Relaxed structures: P63/mmc C(0001) on Fm-3m CrN(100)

10 cells of C(0001) on 3 of CrN(100), with [5-4-10] along [01-3]; the film is strained by +2.0% and −3.1% in the plane and +0.1% along its normal. The learned potential PET-MAD placed the film on the substrate, for up to three pairs of terminations. DFT then relaxed up to 6 Å on each side of the interface, with the rest of the substrate held and the rest of the film rigid, and the same atoms of each slab alone.

The strained slab of P63/mmc C(0001) alone (C80), relaxed in r2SCAN+rVV10:
80
Lattice="2.9853 5.7655 0 -5.9706 5.7655 0 0 0 24" pbc="T T F"
C -0.807 1.237 6.936
C 0.577 1.622 6.935
C -1.809 2.2 6.937
C 0.985 2.968 6.935
C -1.401 3.546 6.934
C -0.018 3.929 6.937
C -3.789 4.122 6.936
C -2.406 4.508 6.937
C -4.795 5.084 6.935
C 0.386 5.275 6.934
C 1.77 5.656 6.936
C -1.999 5.853 6.936
C -0.617 6.237 6.936
C -4.387 6.429 6.937
C -3.004 6.813 6.934
C -0.208 7.584 6.935
C -2.597 8.16 6.937
C -1.214 8.543 6.936
C -3.603 9.12 6.935
C -3.192 10.464 6.936
C -0.66 1.164 10.336
C -0.253 2.511 10.336
C 1.13 2.896 10.335
C -2.642 3.086 10.336
C -1.259 3.472 10.336
C -3.647 4.047 10.336
C 1.538 4.241 10.336
C -0.849 4.817 10.334
C 0.534 5.2 10.338
C -3.24 5.391 10.335
C -1.857 5.777 10.336
C -5.627 5.968 10.335
C -4.244 6.354 10.337
C 0.942 6.545 10.334
C -1.448 7.122 10.336
C -0.064 7.505 10.336
C -3.837 7.701 10.335
C -2.453 8.082 10.336
C -2.044 9.428 10.336
C -3.049 10.388 10.336
C -0.711 1.23 13.733
C 0.672 1.615 13.733
C -1.716 2.192 13.733
C 1.08 2.959 13.733
C -1.308 3.536 13.733
C 0.075 3.921 13.733
C -3.697 4.113 13.733
C -2.313 4.498 13.733
C -4.701 5.074 13.733
C 0.483 5.266 13.733
C 1.866 5.651 13.733
C -1.906 5.842 13.733
C -0.522 6.228 13.733
C -4.294 6.419 13.733
C -2.91 6.804 13.733
C -0.114 7.572 13.733
C -2.503 8.148 13.733
C -1.119 8.534 13.733
C -3.507 9.11 13.733
C -3.1 10.455 13.733
C -0.655 1.2 17.276
C -0.248 2.544 17.276
C 1.136 2.93 17.276
C -2.636 3.121 17.276
C -1.252 3.506 17.276
C -3.641 4.083 17.276
C 1.544 4.274 17.276
C -0.845 4.851 17.276
C 0.539 5.236 17.276
C -3.233 5.427 17.276
C -1.849 5.812 17.276
C -5.621 6.004 17.276
C -4.238 6.389 17.276
C 0.947 6.58 17.276
C -1.442 7.157 17.276
C -0.058 7.542 17.276
C -3.83 7.733 17.276
C -2.446 8.118 17.276
C -2.039 9.463 17.276
C -3.043 10.425 17.276
